Relaxed point defects in TlInS2 (P63/mmc)

Each is one defect in a periodic cell, named by the atoms that it adds and removes. Nearby atoms may have rearranged, and its site needn't be the most stable one. Unless it was free, the lattice is the bulk crystal's, which may come from another functional.

Cd in place of one In atom (CdIn13S28Tl14, charge -1), relaxed in r2SCAN+rVV10:
56
Lattice="-7.6757 6.6474 0 -9.5947 -3.3237 0 -1.9189 3.3237 14.8634" pbc="T T T"
In -11.51 -0.02 -0.001
In -13.445 3.327 0.002
In -9.582 3.336 0.002
S -13.434 1.111 1.446
S -9.601 1.105 1.447
S -5.755 1.105 1.421
S -7.62 -2.182 1.474
S -1.984 1.138 1.472
S -11.511 4.428 1.454
S -7.677 4.359 1.479
Tl -9.573 -1.077 3.674
Tl -7.643 2.234 3.675
Tl -15.337 2.261 3.677
Tl -11.49 2.256 3.724
Tl -3.842 2.264 3.68
Tl -13.392 5.602 3.673
Tl -9.562 5.592 3.666
S -13.433 1.113 5.991
S -9.604 1.096 5.99
S -5.759 1.11 6.001
S -1.926 1.109 5.983
S -15.356 4.425 5.974
S -11.505 4.425 5.984
S -7.68 4.423 5.971
In -11.514 -0.001 7.439
In -7.673 -0.005 7.428
In -13.429 3.322 7.429
In -9.592 3.323 7.427
In -5.759 3.323 7.429
In -7.675 6.644 7.419
In -11.514 6.652 7.428
S -11.506 2.223 8.882
S -7.681 2.219 8.872
S -3.835 2.221 8.884
S -17.261 5.536 8.873
S -13.427 5.536 8.854
S -9.585 5.549 8.865
S -5.755 5.532 8.867
Tl -7.701 4.386 11.135
Tl -5.797 1.04 11.182
Tl -9.624 1.051 11.191
Tl -15.345 4.381 11.182
Tl -11.543 4.408 11.186
Tl -3.847 4.38 11.19
Tl -9.617 7.718 11.189
S -7.677 2.215 13.406
S -11.508 2.285 13.383
S -17.204 5.507 13.386
S -13.427 5.536 13.437
S -9.59 5.536 13.408
S -5.76 5.53 13.406
S -11.571 8.82 13.375
In -9.603 3.309 14.86
In -5.738 3.314 14.856
In -7.683 6.659 14.859
Cd -9.598 9.965 14.861

Cd in place of one In atom (CdIn13S28Tl14, charge +1), relaxed in r2SCAN+rVV10:
56
Lattice="-7.6757 6.6474 0 -9.5947 -3.3237 0 -1.9189 3.3237 14.8634" pbc="T T T"
In -13.507 3.226 0.012
In -3.898 0.018 0.083
S -13.314 1.033 1.43
S -1.926 1.119 1.405
S -9.553 1.185 1.398
S -5.84 1.167 1.477
S -11.553 4.391 1.475
S -15.731 3.565 1.606
S -7.129 5.025 1.6
Tl -3.781 2.241 3.627
Tl -9.571 -1.093 3.704
Tl -9.521 5.593 3.702
Tl -11.451 2.221 3.759
Tl -7.653 2.327 3.781
Tl -13.478 5.508 3.822
Tl -15.087 2.079 4.075
S -5.77 1.099 5.922
S -9.572 1.104 5.998
S -1.884 1.112 5.971
S -15.347 4.404 6.022
S -11.525 4.423 5.959
S -7.654 4.444 5.993
S -13.324 1.068 6.119
In -7.655 0.01 7.419
In -9.581 3.327 7.424
In -5.736 3.309 7.44
In -11.496 6.65 7.384
In -7.673 6.649 7.445
In -11.463 -0.02 7.507
In -13.406 3.313 7.49
S -7.661 2.229 8.848
S -13.409 5.561 8.846
S -3.856 2.168 8.889
S -11.467 2.265 8.938
S -5.764 5.497 8.903
S -17.24 5.551 8.895
S -9.575 5.56 8.856
Tl -5.902 1.042 11.102
Tl -15.369 4.333 11.141
Tl -7.753 4.361 11.103
Tl -3.868 4.4 11.086
Tl -11.516 4.526 11.053
Tl -9.636 7.78 11.088
Tl -9.566 1.099 11.156
S -11.482 2.442 13.317
S -17.206 5.529 13.275
S -13.551 5.489 13.349
S -5.805 5.468 13.385
S -11.739 8.788 13.363
S -9.605 5.821 13.49
S -7.831 2.184 13.634
Cd -11.678 0.093 14.352
In -9.632 3.613 14.712
In -11.763 6.616 14.708
In -13.43 3.269 14.831
In -7.564 6.728 14.839
